Relaxed structures from a DFT study of these cases:
- an O vacancy with added N near the interface of amorphous HfO2 on amorphous In3GaZn2O8
- an O vacancy near the interface of amorphous HfO2 on amorphous In3GaZn2O8

They can include metastable forms and reference structures, such as a clean host or a free molecule. Learned potentials proposed many of the starting structures, and made any amorphous part.

A periodic cell (Ga10Hf40In30NO159Zn20, net moment 1 μB), relaxed in r2SCAN:
260
Lattice="11 0 0 0 11 0 0 0 26.6804" pbc="T T T"
O 4.346 5.731 0.32
In 1.726 9.243 0.255
O 5.07 0 0.504
Ga 0.84 4.076 0.735
O 3.475 8.252 0.717
In 9.625 1.828 0.945
O 10.509 5.386 0.903
Zn 5.075 1.867 1.072
O 0.403 7.779 1.119
O 7.003 5.288 1.421
Zn 6.904 7.377 1.414
O 7.416 9.65 1.471
O 8.851 7.332 1.574
In 9.612 9.383 1.784
O 0.583 2.605 1.905
In 4.867 9.497 1.949
O 0.7 10.208 1.891
In 1.882 0.948 1.975
O 1.941 5.044 1.975
In 3.658 6.496 2.102
Zn 7.22 0.409 2.279
In 8.883 5.253 2.33
O 3.572 2.153 2.401
Ga 0.731 6.447 2.397
O 9.232 0.4 2.474
O 6.424 2.263 2.508
Zn 5.928 4.109 2.458
O 9.139 3.188 2.753
O 5.386 7.598 2.75
O 3.13 10.403 2.918
Zn 3.026 3.788 3.284
O 2.114 7.332 3.285
O 4.597 5.011 3.462
O 5.787 10.697 3.535
O 10.506 5.909 3.657
In 1.536 9.243 3.692
Zn 4.25 0.852 3.812
O 10.262 9.079 3.874
Zn 7.751 2.426 3.969
In 10.99 3.376 3.971
O 0.688 1.267 4.245
O 7.884 5.611 4.226
In 9.945 0.114 4.509
In 5.769 6.573 4.656
In 9.238 7.366 4.658
O 1.854 3.927 4.781
O 8.006 0.68 4.946
O 7.283 8.089 4.863
In 6.641 9.936 5.321
O 3.498 1.347 5.462
O 9.784 3.643 5.627
O 7.048 3.088 5.675
O 3.836 6.908 5.658
O 1.849 9.294 5.745
Ga 8.078 4.647 5.848
In 1.54 1.177 6.209
In 2.609 5.26 6.197
O 4.741 9.708 6.315
O 6.313 5.51 6.361
O 10.665 0.042 6.51
O 9.898 7.952 6.531
Ga 3.355 8.464 6.509
Ga 4.252 0.413 6.876
Zn 5.491 3.587 6.859
In 7.624 1.418 6.965
Zn 0.326 9.173 6.971
O 7.46 10.34 7.211
O 5.56 1.566 7.399
O 8.825 5.325 7.426
O 1.01 5.533 7.445
O 3.813 4.228 7.486
In 10.572 3.98 7.646
O 2.727 0.312 7.873
O 0.854 2.265 7.907
Ga 9.149 7.068 7.919
O 9.077 2.319 8.081
Zn 6.384 6.053 8.179
O 2.846 8.094 8.248
In 10.335 0.584 8.551
O 7.546 7.549 8.747
O 6.329 4.07 8.776
Zn 1.475 6.723 8.944
O 0.511 9.77 8.851
In 7.021 9.659 9.101
O 10.429 7.037 9.248
Zn 2.14 1.946 9.337
Zn 5.407 1.302 9.406
In 4.309 4.467 9.537
In 2.659 9.808 9.498
O 4.949 10.376 9.581
O 7.281 1.165 9.681
In 8.001 3.34 9.749
O 10.046 4.228 9.771
O 5.275 6.424 9.829
O 9.062 9.981 9.759
O 3.993 2.451 9.875
O 2.646 5.649 10.217
Ga 10.575 8.796 10.264
O 10.444 1.185 10.508
O 2.329 0.463 10.719
Ga 9.786 5.868 10.738
O 1.366 8.019 10.695
In 6.998 7.029 11.038
O 7.965 5.176 11.135
In 3.753 7.204 11.094
In 8.538 0.548 11.231
O 1.653 2.96 11.175
O 6.613 9.084 11.157
N 9.156 7.616 11.352
In 10.603 3.02 11.577
O 3.539 9.16 11.611
Ga 5.139 10.136 11.561
O 8.496 2.655 11.757
Zn 0.799 0.401 11.856
In 3.563 1.929 11.921
O 4.048 4.079 12.087
In 2.022 4.793 12.091
O 10.85 9.718 12.095
O 5.429 0.897 12.223
O 10.857 5.21 12.158
O 5.386 6.766 12.552
In 1.352 8.351 12.784
Zn 8.041 4.178 12.888
O 8.059 10.727 13.037
In 9.12 8.857 13.097
O 10.817 1.517 13.151
O 2.582 6.593 13.181
Ga 4.974 5.102 13.263
O 2.597 0.994 13.553
O 5.204 9.867 13.68
O 6.391 4.095 13.795
O 10.685 7.492 13.822
O 1.23 3.934 13.952
Zn 5.866 8.059 13.986
O 7.726 7.758 14.1
Hf 6.356 0.435 14.216
Zn 3.373 10.371 14.329
O 9.192 4.586 14.396
Hf 10.964 5.585 14.36
Zn 9.776 0.736 14.677
Hf 1.182 2.04 14.684
O 2.231 8.772 14.681
O 4.309 5.299 15.002
O 5.19 1.937 15.089
Hf 3.134 6.993 15.346
O 8.077 0.448 15.396
O 0.475 10.949 15.379
Zn 8.287 6.728 15.563
O 10.432 2.435 15.663
O 4.892 7.983 15.673
Hf 5.813 3.904 15.769
O 1.475 5.926 15.821
O 2.46 2.383 16.224
O 9.993 5.959 16.241
O 5.857 10.774 16.181
O 3.112 10.726 16.283
O 7.477 2.812 16.376
Hf 9.248 3.872 16.422
O 6.947 5.461 16.373
Hf 1.36 9.745 16.663
Hf 4.338 1.21 16.846
O 7.639 7.949 17.052
Hf 5.813 8.944 17.199
Hf 7.787 0.925 17.32
O 4.65 3.414 17.344
O 2.505 7.829 17.288
O 10.799 8.296 17.366
O 0.139 4.123 17.584
Hf 0.645 6.424 17.65
O 9.481 10.693 17.657
Hf 2.022 3.324 17.908
O 9.239 2.089 18.244
O 8.626 4.66 18.209
O 5.942 1.283 18.315
Hf 7.076 6.031 18.343
Hf 9.042 8.816 18.332
O 5.305 7.396 18.424
O 4.49 9.912 18.522
O 7.227 10.036 18.522
O 1.291 10.677 18.469
O 3.359 1.885 18.673
O 2.187 5.193 18.711
O 0.891 2.144 19.116
Hf 10.485 0.572 19.225
O 5.978 4.825 19.341
Hf 5.238 3.007 19.436
Hf 10.051 3.686 19.425
Hf 3.595 8.154 19.353
O 10.678 5.879 19.498
O 8.345 7.197 19.489
O 1.481 7.726 19.735
O 10.011 9.492 19.995
Hf 5.907 10.71 20.037
Hf 2.502 0.673 20.084
O 6.827 2.443 20.5
Hf 1.526 5.786 20.634
O 4.518 1.044 20.724
O 9.824 1.948 20.702
O 8.717 4.506 20.727
O 3.622 6.591 20.65
O 2.721 9.708 20.728
O 5.094 9.049 20.91
O 0.638 0.188 21.001
O 0.488 3.998 21.031
O 4.277 3.695 21.127
Hf 9.296 6.352 21.135
Hf 0.703 9.078 21.188
O 7.339 10.672 21.388
O 2.298 1.927 21.71
O 0.102 6.983 21.88
Hf 7.494 3.483 21.989
Hf 0.316 2.148 22.076
O 8.032 7.616 22.089
Hf 4.398 5.495 22.202
O 6.412 5.202 22.376
O 2.261 5.637 22.529
Hf 4.15 2.151 22.642
Hf 3.91 9.132 22.582
Hf 8.208 9.53 22.663
O 1.965 8.563 22.817
O 10.224 9.401 22.793
O 4.192 0.031 23.108
O 8.859 5.367 23.079
O 6.19 2.36 23.248
O 8.902 2.609 23.272
O 4.805 7.364 23.269
O 4.037 4.055 23.613
O 0.605 0.671 23.72
O 0.44 3.251 23.809
Hf 7.26 6.587 23.796
Hf 1.353 6.865 23.82
O 7.272 8.649 24.262
O 8.618 10.919 24.251
Hf 9.729 4.202 24.536
O 3.216 1.838 24.55
Hf 7.525 1.704 24.673
Hf 10.51 10.247 24.687
O 6.134 0.186 24.913
O 10.933 5.905 24.899
O 3.749 9.195 24.852
O 5.76 5.785 24.993
O 2.804 6.299 25.047
O 0.585 8.5 25.235
Hf 4.128 0.117 25.251
Hf 1.177 1.891 25.263
O 8.052 3.506 25.489
O 8.403 6.265 25.489
Hf 3.868 4.304 25.586
Hf 4.489 7.375 25.584
Hf 7.28 9.89 26.074
O 10.845 0.565 26.198
O 10.604 3.119 26.192
O 9.289 9.146 26.213
O 5.302 3.133 26.336
O 2.175 3.504 26.276
Zn 6.763 4.68 26.297
Hf 10.03 7.108 26.347
O 2.386 0.306 26.498
O 7.929 0.959 26.636
O 6.043 8.284 26.555

A periodic cell (Ga10Hf40In30NO159Zn20, charge +1), relaxed in r2SCAN:
260
Lattice="11 0 0 0 11 0 0 0 26.6804" pbc="T T T"
O 4.344 5.745 0.339
In 1.716 9.254 0.257
O 5.072 0.013 0.508
Ga 0.836 4.093 0.726
O 3.464 8.268 0.728
In 9.625 1.844 0.94
O 10.495 5.394 0.902
Zn 5.06 1.882 1.075
O 0.395 7.79 1.134
O 6.993 5.307 1.426
Zn 6.899 7.391 1.425
O 7.401 9.661 1.486
O 8.844 7.348 1.625
In 9.605 9.397 1.782
O 0.583 2.623 1.904
O 0.686 10.22 1.889
In 1.871 0.955 1.975
O 1.935 5.067 1.959
In 4.856 9.514 1.952
In 3.642 6.523 2.109
Zn 7.199 0.438 2.251
In 8.873 5.247 2.326
O 3.568 2.147 2.412
Ga 0.715 6.453 2.407
O 9.213 0.413 2.461
O 6.413 2.293 2.502
Zn 5.903 4.137 2.454
O 9.131 3.188 2.751
O 5.372 7.618 2.762
O 3.116 10.411 2.926
Zn 3.013 3.802 3.228
O 2.094 7.332 3.316
O 4.577 5.033 3.48
O 5.763 10.728 3.532
O 10.49 5.898 3.658
In 1.519 9.253 3.682
Zn 4.209 0.858 3.848
O 10.249 9.098 3.884
Zn 7.726 2.442 3.961
In 10.989 3.368 3.964
O 0.689 1.256 4.239
O 7.86 5.615 4.23
In 9.915 0.146 4.48
In 9.2 7.378 4.603
O 1.86 3.923 4.737
In 5.746 6.595 4.66
O 7.976 0.708 4.935
O 7.255 8.102 4.882
In 6.606 9.958 5.3
O 3.482 1.301 5.526
O 9.755 3.613 5.607
O 7.015 3.103 5.686
O 3.816 6.943 5.69
O 1.836 9.37 5.746
Ga 8.072 4.641 5.833
In 2.631 5.244 6.123
In 1.52 1.058 6.212
O 6.292 5.516 6.368
O 4.738 9.699 6.383
O 10.594 0.045 6.485
O 9.89 7.856 6.5
Ga 3.313 8.496 6.541
Zn 5.476 3.607 6.886
Zn 0.238 9.165 6.869
Ga 4.246 0.398 6.964
In 7.621 1.435 6.954
O 7.449 10.36 7.179
O 0.995 5.455 7.343
O 5.549 1.601 7.407
O 3.809 4.29 7.512
O 8.795 5.238 7.456
In 10.57 3.918 7.618
O 2.705 0.275 7.947
O 0.83 2.201 7.902
Ga 9.187 6.964 7.9
O 9.087 2.313 8.086
Zn 6.354 6.06 8.18
O 2.751 8.113 8.272
In 10.305 0.577 8.56
O 7.591 7.514 8.735
O 0.393 9.721 8.74
O 6.292 4.102 8.801
Zn 1.48 6.657 8.772
In 6.977 9.624 9.026
O 10.51 6.962 9.218
Zn 2.132 1.926 9.321
Zn 5.427 1.38 9.422
O 5.024 10.455 9.535
In 4.267 4.512 9.585
In 2.474 9.788 9.575
O 7.288 1.301 9.666
In 8.004 3.406 9.73
O 8.981 10.044 9.71
O 10.053 4.24 9.778
O 5.271 6.449 9.836
O 3.966 2.468 9.855
Ga 10.375 8.729 10.088
O 2.574 5.841 10.221
O 10.432 1.061 10.592
O 2.225 0.485 10.773
Ga 9.81 5.865 10.822
O 1.047 8.543 10.947
In 7.029 7.045 10.991
O 1.675 3.041 11.077
O 6.58 9.065 11.085
In 8.443 0.581 11.22
O 7.976 5.211 11.155
In 3.819 7.239 11.193
N 9.223 7.669 11.328
In 10.637 2.972 11.511
O 3.559 9.21 11.474
Ga 5.141 10.187 11.504
O 8.512 2.691 11.751
In 3.517 1.973 11.902
Zn 0.742 0.29 11.975
O 4.059 4.189 11.968
In 2.007 4.877 12.045
O 5.404 0.941 12.187
O 10.83 5.099 12.228
O 5.463 6.778 12.564
Zn 8.023 4.167 12.9
In 1.139 8.319 12.99
O 7.93 10.674 12.96
O 2.634 6.719 13.134
In 9.028 8.741 13.118
O 10.731 9.975 13.07
O 10.845 1.654 13.217
Ga 4.975 5.114 13.245
O 2.603 1.031 13.553
O 5.167 9.91 13.648
O 6.332 4.024 13.753
O 1.508 3.97 13.875
O 10.593 7.237 13.905
Zn 5.796 8.099 13.992
Hf 6.382 0.453 14.194
O 7.639 7.881 14.27
Zn 3.363 10.399 14.333
Zn 9.9 0.341 14.408
O 8.968 4.778 14.452
Hf 10.968 5.287 14.478
Hf 1.241 2.102 14.71
O 2.16 8.816 14.774
O 4.335 5.348 14.99
O 5.178 1.931 15.101
O 8.216 0.533 15.287
Hf 3.111 7.016 15.376
O 10.674 3.227 15.479
Zn 8.333 6.675 15.52
O 0.517 0.246 15.594
O 4.851 8.029 15.684
Hf 5.796 3.9 15.753
O 1.491 5.893 15.863
O 5.987 10.79 16.165
O 2.5 2.415 16.268
O 3.165 10.731 16.29
O 7.445 2.781 16.353
O 7.029 5.375 16.423
O 9.988 5.942 16.357
Hf 9.108 3.961 16.553
Hf 1.374 9.805 16.694
Hf 4.375 1.219 16.876
O 7.64 7.905 17.079
Hf 7.829 0.894 17.236
Hf 5.838 8.953 17.198
O 2.52 7.839 17.314
O 4.687 3.434 17.359
O 10.827 8.334 17.353
O 0.161 4.149 17.713
Hf 0.663 6.454 17.685
O 9.499 10.688 17.655
Hf 2.053 3.345 17.953
O 9.323 2.133 18.097
O 5.991 1.288 18.31
O 8.599 4.674 18.348
Hf 9.052 8.805 18.336
Hf 7.046 6.079 18.376
O 5.31 7.406 18.422
O 4.521 9.928 18.507
O 7.255 10.026 18.509
O 1.343 10.661 18.509
O 3.402 1.902 18.696
O 2.217 5.221 18.74
O 0.941 2.115 19.13
Hf 10.517 0.569 19.212
O 5.967 4.858 19.384
Hf 3.598 8.173 19.361
Hf 5.272 3.015 19.45
Hf 10.076 3.682 19.472
O 10.686 5.907 19.531
O 8.341 7.208 19.519
O 1.485 7.737 19.744
O 10.036 9.496 19.982
Hf 5.938 10.721 20.029
Hf 2.531 0.686 20.104
O 6.869 2.473 20.5
O 4.554 1.054 20.735
O 9.838 1.928 20.662
Hf 1.536 5.8 20.658
O 3.629 6.62 20.668
O 2.74 9.713 20.737
O 8.785 4.5 20.819
O 5.113 9.067 20.906
O 0.652 0.191 21.008
O 0.528 3.982 21.03
O 4.298 3.696 21.141
Hf 9.297 6.372 21.17
Hf 0.714 9.089 21.201
O 7.37 10.691 21.374
O 2.311 1.926 21.729
O 0.107 6.992 21.902
Hf 7.486 3.507 22.013
Hf 0.325 2.132 22.079
O 8.026 7.638 22.109
Hf 4.407 5.504 22.211
O 6.418 5.227 22.388
O 2.27 5.651 22.546
Hf 3.925 9.137 22.584
Hf 4.163 2.159 22.656
Hf 8.207 9.551 22.672
O 1.975 8.572 22.825
O 10.222 9.417 22.796
O 4.202 0.035 23.114
O 8.852 5.407 23.13
O 6.198 2.369 23.26
O 8.912 2.619 23.267
O 4.82 7.374 23.281
O 4.045 4.064 23.623
O 0.61 0.675 23.723
O 0.454 3.25 23.802
Hf 7.248 6.617 23.82
Hf 1.354 6.88 23.836
O 7.261 8.679 24.273
O 8.621 10.938 24.26
Hf 9.746 4.199 24.528
O 3.223 1.843 24.558
Hf 7.53 1.715 24.685
Hf 10.508 10.258 24.695
O 6.136 0.203 24.922
O 10.926 5.916 24.91
O 3.747 9.201 24.86
O 5.75 5.791 25.006
O 2.802 6.31 25.062
O 0.579 8.508 25.241
Hf 4.129 0.121 25.256
Hf 1.189 1.897 25.267
O 8.067 3.52 25.492
O 8.372 6.32 25.532
Hf 3.876 4.32 25.596
Hf 4.483 7.385 25.597
Hf 7.272 9.901 26.081
O 10.847 0.578 26.201
O 10.614 3.129 26.188
O 9.284 9.162 26.229
O 5.31 3.15 26.347
O 2.183 3.511 26.282
Zn 6.777 4.696 26.299
Hf 10.023 7.115 26.356
O 2.386 0.314 26.504
O 6.035 8.297 26.569
O 7.922 0.972 26.651

A periodic cell (Ga10Hf40In30NO159Zn20, charge +1), relaxed in r2SCAN:
260
Lattice="11 0 0 0 11 0 0 0 26.6804" pbc="T T T"
O 4.329 5.716 0.34
In 1.724 9.244 0.261
O 5.068 10.988 0.525
Ga 0.838 4.071 0.743
O 3.462 8.239 0.743
In 9.623 1.822 0.948
O 10.518 5.386 0.933
Zn 5.062 1.858 1.071
O 0.399 7.778 1.139
Zn 6.906 7.38 1.428
O 6.982 5.276 1.451
O 7.431 9.627 1.48
O 8.852 7.316 1.606
In 9.617 9.372 1.802
O 0.556 2.611 1.906
O 0.707 10.2 1.912
In 1.868 0.949 2.007
O 1.928 5.003 2.042
In 4.861 9.48 1.963
In 3.653 6.477 2.122
Zn 7.222 0.399 2.25
In 8.867 5.249 2.346
O 3.56 2.153 2.401
Ga 0.724 6.437 2.404
O 9.235 0.397 2.484
Zn 5.903 4.087 2.468
O 6.378 2.235 2.566
O 9.109 3.182 2.787
O 5.385 7.578 2.768
O 3.147 10.41 2.949
Zn 3.012 3.761 3.323
O 2.112 7.302 3.314
O 4.577 4.989 3.502
O 5.823 10.662 3.544
O 10.523 5.87 3.685
In 1.558 9.229 3.693
Zn 4.322 0.868 3.779
In 10.968 3.434 3.947
O 10.275 9.082 3.902
Zn 7.728 2.384 4
O 0.73 1.3 4.181
O 7.906 5.602 4.263
In 9.995 0.143 4.494
In 5.799 6.551 4.652
In 9.264 7.362 4.695
O 1.872 3.77 4.904
O 7.297 8.06 4.895
O 8.048 0.651 4.986
In 6.668 9.916 5.334
O 3.645 1.435 5.447
O 7.108 3.039 5.74
O 9.833 3.69 5.667
O 3.891 6.912 5.708
O 1.856 9.258 5.742
Ga 8.09 4.629 5.878
In 1.649 1.508 6.082
In 2.693 5.245 6.189
O 6.289 5.439 6.353
O 4.754 9.734 6.362
O 10.77 0.214 6.482
Ga 3.363 8.48 6.509
O 9.908 8.013 6.563
Ga 4.273 0.451 6.888
Zn 5.516 3.526 6.88
Zn 0.309 9.3 6.914
In 7.686 1.339 7.018
O 7.527 10.251 7.23
O 1.076 5.641 7.372
O 5.625 1.534 7.476
O 3.82 4.16 7.516
O 8.822 5.39 7.452
In 10.617 4.155 7.629
O 2.691 0.462 7.812
O 0.931 2.465 7.884
Ga 9.125 7.161 7.955
O 9.053 2.395 8.139
Zn 6.31 6.086 8.122
O 2.844 8.175 8.266
In 10.564 0.883 8.466
O 7.456 7.562 8.659
O 6.334 4.076 8.812
O 0.434 9.907 8.823
Zn 1.523 6.737 8.912
In 6.862 9.61 9.09
Zn 2.257 2.032 9.293
O 10.469 7.076 9.253
In 2.695 9.93 9.422
Zn 5.522 1.302 9.48
O 7.351 0.679 9.617
In 4.319 4.472 9.57
O 4.821 10.423 9.571
In 8.099 3.601 9.693
O 10.116 4.338 9.771
O 5.241 6.435 9.801
O 4.087 2.449 9.92
O 2.656 5.656 10.204
Ga 10.832 8.842 10.234
O 8.978 9.099 10.326
O 10.354 1.069 10.489
O 2.282 0.525 10.671
O 1.423 7.96 10.692
Ga 9.81 6.051 10.765
In 6.908 7.043 11.043
O 1.626 2.998 11.114
In 3.724 7.264 11.061
O 6.394 9.057 11.11
O 8.053 5.29 11.183
N 8.901 7.864 11.247
In 8.489 0.575 11.302
In 10.587 3.031 11.532
O 8.439 2.705 11.62
Ga 5.036 10.167 11.605
O 3.437 9.199 11.676
Zn 0.813 0.413 11.892
In 3.548 1.956 11.94
O 4.003 4.087 12.102
In 1.987 4.828 12.073
O 10.939 9.682 12.085
O 5.426 0.92 12.204
O 10.838 5.298 12.153
O 5.325 6.771 12.544
In 1.409 8.364 12.83
Zn 8.041 4.197 12.886
O 10.75 1.541 13.112
In 9.155 8.813 13.127
O 8.058 10.691 13.06
O 2.563 6.587 13.21
Ga 4.935 5.111 13.276
O 2.531 0.974 13.509
O 5.17 9.884 13.686
O 6.375 4.104 13.767
O 1.19 3.927 13.912
O 10.712 7.514 13.858
Zn 5.852 8.069 13.982
O 7.705 7.729 14.093
Hf 6.342 0.427 14.252
O 9.197 4.566 14.384
Hf 10.96 5.597 14.372
Zn 3.349 10.389 14.361
Zn 9.759 0.714 14.697
Hf 1.146 2.05 14.686
O 2.24 8.77 14.735
O 4.302 5.292 15.02
O 5.168 1.929 15.072
O 8.061 0.417 15.412
Hf 3.128 6.986 15.387
O 0.464 10.94 15.352
Zn 8.263 6.731 15.576
O 10.409 2.419 15.66
O 4.891 7.981 15.676
Hf 5.81 3.896 15.76
O 1.465 5.903 15.838
O 2.432 2.405 16.203
O 9.973 5.953 16.239
O 5.829 10.771 16.187
O 3.08 10.752 16.297
O 7.468 2.791 16.358
Hf 9.228 3.871 16.428
O 6.948 5.439 16.377
Hf 1.337 9.74 16.67
Hf 4.33 1.217 16.858
O 7.625 7.939 17.065
Hf 5.8 8.935 17.215
Hf 7.779 0.917 17.339
O 4.661 3.396 17.335
O 2.493 7.822 17.304
O 10.786 8.288 17.373
O 0.112 4.113 17.585
Hf 0.626 6.414 17.665
O 9.475 10.683 17.664
Hf 1.993 3.318 17.909
O 8.607 4.647 18.216
O 5.932 1.275 18.323
O 9.22 2.08 18.253
Hf 9.03 8.809 18.345
Hf 7.061 6.023 18.352
O 5.289 7.387 18.428
O 4.477 9.904 18.529
O 7.216 10.032 18.528
O 1.276 10.671 18.473
O 3.342 1.885 18.67
O 2.167 5.179 18.716
O 0.872 2.138 19.121
Hf 10.471 0.562 19.24
O 5.96 4.82 19.349
Hf 5.227 3.001 19.446
Hf 10.033 3.678 19.439
Hf 3.58 8.148 19.369
O 10.662 5.869 19.506
O 8.329 7.187 19.499
O 1.467 7.716 19.745
O 9.999 9.483 20.005
Hf 2.49 0.667 20.089
Hf 5.892 10.7 20.05
O 6.812 2.436 20.511
Hf 1.512 5.776 20.647
O 4.503 1.035 20.728
O 9.811 1.941 20.713
O 8.701 4.5 20.74
O 3.607 6.578 20.656
O 2.706 9.701 20.737
O 5.077 9.038 20.919
O 0.627 0.18 21.009
O 0.474 3.989 21.04
O 4.268 3.685 21.138
Hf 9.28 6.346 21.15
Hf 0.691 9.069 21.201
O 7.324 10.661 21.4
O 2.288 1.919 21.717
O 0.089 6.974 21.89
Hf 7.48 3.473 22.002
Hf 0.306 2.139 22.086
O 8.017 7.611 22.105
Hf 4.388 5.487 22.21
O 6.401 5.194 22.392
O 2.25 5.629 22.54
Hf 3.898 9.123 22.596
Hf 4.139 2.143 22.652
Hf 8.194 9.524 22.68
O 1.954 8.553 22.828
O 10.21 9.398 22.806
O 4.182 0.022 23.122
O 8.847 5.364 23.096
O 6.179 2.35 23.263
O 8.887 2.602 23.287
O 4.793 7.356 23.284
O 4.029 4.048 23.621
O 0.599 0.663 23.733
O 0.433 3.242 23.817
Hf 7.248 6.578 23.812
Hf 1.345 6.855 23.833
O 7.261 8.639 24.281
O 8.605 10.911 24.278
Hf 9.722 4.191 24.543
O 3.212 1.835 24.566
Hf 7.51 1.7 24.693
Hf 10.503 10.239 24.699
O 6.125 0.179 24.933
O 10.923 5.898 24.915
O 3.734 9.186 24.873
O 5.749 5.778 25.014
O 2.795 6.289 25.061
O 0.579 8.491 25.249
Hf 4.12 0.109 25.265
Hf 1.172 1.885 25.274
O 8.049 3.498 25.51
O 8.391 6.262 25.515
Hf 3.868 4.293 25.594
Hf 4.475 7.365 25.601
Hf 7.275 9.876 26.084
O 10.838 0.558 26.211
O 10.599 3.119 26.199
O 9.286 9.133 26.229
O 5.308 3.126 26.349
O 2.172 3.503 26.29
Zn 6.767 4.683 26.315
Hf 10.026 7.102 26.359
O 2.382 0.304 26.516
O 6.027 8.279 26.577
O 7.909 0.955 26.67
